Relaxed structures: P63/mmc Zr(10-10) on R-3c AlF3(01-12)

3 cells of Zr(10-10) on 2 of AlF3(01-12), with [0001] along [01-1-1]; the film is strained by −1.2% and −2.8% in the plane and +1.9% along its normal. The learned potential PET-MAD placed the film on the substrate, for up to three pairs of terminations. DFT then relaxed up to 6 Å on each side of the interface, with the rest of the substrate held and the rest of the film rigid, and the same atoms of each slab alone.

The interface (Al24F72Zr30), relaxed in r2SCAN+rVV10:
126
Lattice="0 4.9969 0 -9.5902 0 0 0 0 50.4" pbc="T T F"
F -5.279 1.122 7.484
F -0.484 1.122 7.484
F -8.485 4.502 8.81
F -3.69 4.502 8.81
F -8.072 2.048 8.865
F -3.277 2.048 8.865
Al -9.556 0.986 9.066
Al -4.761 0.986 9.066
Al -7.197 3.463 9.415
Al -2.402 3.463 9.415
F -6.164 4.879 9.528
F -1.369 4.879 9.528
F -5.74 2.482 9.577
F -0.945 2.482 9.577
F -9.123 0.884 10.92
F -4.327 0.884 10.92
F -7.738 3.39 11.059
F -2.943 3.39 11.059
F -6.238 1.811 12.361
F -1.443 1.811 12.361
F -5.755 4.304 12.357
F -0.96 4.304 12.357
Al -9.583 0.793 12.68
Al -4.788 0.793 12.68
Al -7.188 3.288 12.759
Al -2.393 3.288 12.759
F -8.634 2.273 13.077
F -3.839 2.273 13.077
F -8.149 4.771 13.077
F -3.354 4.771 13.077
F -5.28 0.692 14.456
F -0.484 0.692 14.456
F -6.708 3.191 14.456
F -1.913 3.191 14.456
F -8.149 1.61 15.835
F -3.354 1.61 15.835
F -8.634 4.108 15.835
F -3.839 4.108 15.835
Al -4.795 0.593 16.184
Al 0 0.593 16.184
Al -7.193 3.092 16.184
Al -2.398 3.092 16.184
F -5.752 2.075 16.534
F -0.957 2.075 16.534
F -6.236 4.573 16.534
F -1.441 4.573 16.534
F -9.106 0.494 17.913
F -4.311 0.494 17.913
F -7.677 2.993 17.913
F -2.882 2.993 17.913
F -6.236 1.412 19.292
F -1.441 1.412 19.292
F -5.752 3.911 19.292
F -0.957 3.911 19.292
Al -4.795 0.395 19.642
Al 0 0.395 19.642
Al -7.193 2.894 19.642
Al -2.398 2.894 19.642
F -8.634 1.877 19.991
F -3.839 1.877 19.991
F -8.149 4.376 19.991
F -3.354 4.376 19.991
F -5.28 0.297 21.37
F -0.484 0.297 21.37
F -6.708 2.795 21.37
F -1.913 2.795 21.37
F -3.343 1.21 22.734
F -3.842 3.701 22.738
F -8.146 1.208 22.767
F -8.637 3.711 22.768
Al -4.788 0.196 23.076
Al -0.003 0.197 23.126
Al -7.191 2.695 23.102
Al -2.395 2.694 23.104
F -5.741 1.679 23.445
F -0.953 1.687 23.457
F -6.225 4.175 23.454
F -1.452 4.181 23.451
F -4.264 0.096 24.786
F -7.661 2.587 24.833
F -2.879 2.593 24.845
F -9.144 0.099 24.869
F -6.242 0.977 26.199
F -5.742 3.536 26.222
F -1.469 0.996 26.261
F -0.973 3.528 26.288
Al -4.776 0.005 26.476
Al -7.195 2.498 26.562
Al -2.416 2.497 26.593
Al -0.005 0.003 26.654
F -8.663 1.514 26.932
F -3.903 1.477 26.907
F -8.144 3.984 26.913
F -3.415 3.982 26.93
F -6.666 2.347 28.206
F -2.014 2.375 28.283
Zr -9.312 2.022 30.196
Zr -6.09 2.119 30.235
Zr -2.892 2.1 30.241
Zr -4.493 4.595 31.236
Zr -1.302 4.625 31.209
Zr -7.712 4.628 31.257
Zr -7.705 2.138 33.04
Zr -1.275 2.135 33.031
Zr -4.492 2.115 33.06
Zr -9.287 4.642 34.094
Zr -6.092 4.631 34.082
Zr -2.886 4.634 34.078
Zr -9.283 2.134 35.896
Zr -6.086 2.134 35.896
Zr -2.889 2.134 35.896
Zr -7.685 4.633 36.918
Zr -4.488 4.633 36.918
Zr -1.292 4.633 36.918
Zr -7.691 2.137 38.725
Zr -4.494 2.137 38.725
Zr -1.298 2.137 38.725
Zr -9.291 4.637 39.758
Zr -6.094 4.637 39.758
Zr -2.897 4.637 39.758
Zr -9.292 2.136 41.523
Zr -6.095 2.136 41.523
Zr -2.898 2.136 41.523
Zr -7.696 4.636 42.537
Zr -4.499 4.636 42.537
Zr -1.302 4.636 42.537

The strained slab of P63/mmc Zr(10-10) alone (Zr30), relaxed in r2SCAN+rVV10:
30
Lattice="0 4.9969 0 -9.5902 0 0 0 0 25.6" pbc="T T F"
Zr -9.289 2.316 6.65
Zr -6.093 2.313 6.649
Zr -2.895 2.315 6.65
Zr -7.69 4.813 7.642
Zr -4.491 4.814 7.643
Zr -1.296 4.813 7.641
Zr -7.693 2.314 9.441
Zr -4.496 2.315 9.441
Zr -1.3 2.314 9.44
Zr -9.291 4.812 10.496
Zr -6.094 4.812 10.495
Zr -2.898 4.812 10.496
Zr -9.289 2.312 12.295
Zr -6.093 2.312 12.295
Zr -2.896 2.312 12.295
Zr -7.692 4.811 13.316
Zr -4.495 4.811 13.316
Zr -1.298 4.811 13.316
Zr -7.698 2.315 15.124
Zr -4.501 2.315 15.124
Zr -1.304 2.315 15.124
Zr -9.297 4.815 16.157
Zr -6.101 4.815 16.157
Zr -2.904 4.815 16.157
Zr -9.298 2.314 17.922
Zr -6.101 2.314 17.922
Zr -2.905 2.314 17.922
Zr -7.702 4.814 18.935
Zr -4.505 4.814 18.935
Zr -1.309 4.814 18.935
